Relaxed surfaces of Te24Bi9Lu6Pb (R3m)

Miller indices refer to the conventional cell with roughly a = 8.7 Å, c = 62.3 Å. A slab's termination, or an adsorbate's site, needn't be the most stable one. Unless it was free, the lattice is the bulk crystal's, which may come from another functional.

A (0001) slab (9 Bi, 6 Lu, 1 Pb and 24 Te atoms), relaxed in RPBE with the first 24 atoms held:
40
Lattice="8.6729 0 0 -4.3364 7.5109 0 0 0 33.1668" pbc="T T F"
Te 0 2.468 11.216
Te 4.336 2.504 11.181
Te -2.199 6.277 11.216
Te 2.199 6.277 11.216
Bi 0 0 13.322
Bi 4.336 0.007 13.427
Bi 2.174 3.752 13.427
Bi 6.498 3.752 13.427
Te 2.159 1.246 15.136
Te 6.514 1.246 15.136
Te 0 5.007 15.148
Te 4.336 5.018 15.136
Te 0 2.628 18.013
Te -2.06 6.197 18.013
Te 2.06 6.197 18.013
Te 4.336 2.504 18.075
Bi 0 0 19.511
Lu 4.336 0.037 19.737
Lu 2.201 3.737 19.737
Lu 6.472 3.737 19.737
Te 2.186 1.262 21.558
Te 6.487 1.262 21.558
Te 0 5.007 21.563
Te 4.336 4.987 21.558
Te 4.336 0.125 7.51
Te 2.277 3.693 7.51
Te 6.396 3.693 7.51
Te 0 0 7.624
Bi 0 5.007 8.946
Lu 2.146 1.239 9.274
Lu 6.527 1.239 9.274
Lu 4.336 5.033 9.274
Pb 4.336 2.504 23.773
Bi 0 2.544 23.919
Bi -2.133 6.239 23.919
Bi 2.133 6.239 23.919
Te 0 0 25.619
Te -2.13 3.778 25.659
Te 2.13 3.778 25.659
Te 0 7.466 25.659

A (0001) slab with CO added as an adsorbate (9 Bi, 1 C, 6 Lu, 1 O, 1 Pb and 24 Te atoms), relaxed in RPBE with the first 32 atoms held:
42
Lattice="8.6729 0 0 -4.3364 7.5109 0 0 0 33.1668" pbc="T T F"
Te 4.336 0.125 6.26
Te 2.277 3.693 6.26
Te 6.396 3.693 6.26
Te 0 0 6.374
Bi 0 5.007 7.696
Lu 2.146 1.239 8.024
Lu 6.527 1.239 8.024
Lu 4.336 5.033 8.024
Te 4.336 2.504 9.931
Te 0 2.468 9.966
Te -2.199 6.277 9.966
Te 2.199 6.277 9.966
Bi 0 0 12.072
Bi 4.336 0.007 12.177
Bi 2.174 3.752 12.177
Bi 6.498 3.752 12.177
Te 2.159 1.246 13.886
Te 6.514 1.246 13.886
Te 0 5.007 13.898
Te 4.336 5.018 13.886
Te 4.336 2.504 16.825
Te 0 2.628 16.763
Te -2.06 6.197 16.763
Te 2.06 6.197 16.763
Bi 0 0 18.261
Lu 4.336 0.037 18.487
Lu 2.201 3.737 18.487
Lu 6.472 3.737 18.487
Te 2.186 1.262 20.308
Te 6.487 1.262 20.308
Te 0 5.007 20.313
Te 4.336 4.987 20.308
Pb 4.336 2.504 22.526
Bi -0.003 2.545 22.674
Bi -2.134 6.24 22.675
Bi 2.131 6.241 22.674
Te 8.67 0.001 24.373
Te -2.134 3.778 24.412
Te 2.13 3.777 24.41
Te -0.002 7.47 24.412
C 2.563 3.527 28.956
O 1.682 4.036 29.47

A (0001) slab with CO2H added as an adsorbate (9 Bi, 1 C, 1 H, 6 Lu, 2 O, 1 Pb and 24 Te atoms), relaxed in RPBE with the first 32 atoms held:
44
Lattice="8.6729 0 0 -4.3364 7.5109 0 0 0 33.1668" pbc="T T F"
Te 0 0 6.298
Te -2.13 3.778 6.258
Te 2.13 3.778 6.258
Te 0 7.466 6.258
Bi 0 2.544 7.998
Bi -2.133 6.239 7.998
Bi 2.133 6.239 7.998
Pb 4.336 2.504 8.143
Te 2.186 1.262 10.359
Te 6.487 1.262 10.359
Te 0 5.007 10.354
Te 4.336 4.987 10.359
Lu 4.336 0.037 12.179
Lu 2.201 3.737 12.179
Lu 6.472 3.737 12.179
Bi 0 0 12.406
Te 4.336 2.504 13.842
Te 0 2.628 13.904
Te -2.06 6.197 13.904
Te 2.06 6.197 13.904
Te 2.159 1.246 16.781
Te 6.514 1.246 16.781
Te 0 5.007 16.768
Te 4.336 5.018 16.781
Bi 4.336 0.007 18.489
Bi 2.174 3.752 18.489
Bi 6.498 3.752 18.489
Bi 0 0 18.595
Te 0 2.468 20.701
Te 4.336 2.504 20.736
Te -2.199 6.277 20.701
Te 2.199 6.277 20.701
Lu 2.132 1.15 22.59
Lu 6.516 1.24 22.596
Lu 4.398 5.078 22.559
Bi -0.223 5.155 22.853
Te 2.212 3.749 24.233
Te 4.321 7.5 24.298
Te 4.308 0.171 24.414
Te 6.354 3.697 24.393
H 3.369 5.557 26.143
C 2.585 3.83 26.503
O 3.147 4.971 26.905
O 2.257 2.919 27.199

A (0001) slab with CO2H added as an adsorbate (9 Bi, 1 C, 1 H, 6 Lu, 2 O, 1 Pb and 24 Te atoms), relaxed in RPBE with the first 32 atoms held:
44
Lattice="8.6729 0 0 -4.3364 7.5109 0 0 0 33.1668" pbc="T T F"
Te 4.336 0.125 6.26
Te 2.277 3.693 6.26
Te 6.396 3.693 6.26
Te 0 0 6.374
Bi 0 5.007 7.696
Lu 2.146 1.239 8.024
Lu 6.527 1.239 8.024
Lu 4.336 5.033 8.024
Te 4.336 2.504 9.931
Te 0 2.468 9.966
Te -2.199 6.277 9.966
Te 2.199 6.277 9.966
Bi 0 0 12.072
Bi 4.336 0.007 12.177
Bi 2.174 3.752 12.177
Bi 6.498 3.752 12.177
Te 2.159 1.246 13.886
Te 6.514 1.246 13.886
Te 0 5.007 13.898
Te 4.336 5.018 13.886
Te 4.336 2.504 16.825
Te 0 2.628 16.763
Te -2.06 6.197 16.763
Te 2.06 6.197 16.763
Bi 0 0 18.261
Lu 4.336 0.037 18.487
Lu 2.201 3.737 18.487
Lu 6.472 3.737 18.487
Te 2.186 1.262 20.308
Te 6.487 1.262 20.308
Te 0 5.007 20.313
Te 4.336 4.987 20.308
Pb 4.239 2.471 22.282
Bi 0.048 2.511 22.621
Bi 2.142 6.226 22.607
Bi -2.133 6.288 22.622
Te 2.152 3.754 24.341
Te -4.334 7.507 24.333
Te -0.004 7.486 24.357
Te 6.496 3.764 24.452
H -0.55 5.669 26.099
C -1.224 3.916 26.562
O -0.617 5.054 26.879
O -1.371 2.97 27.282
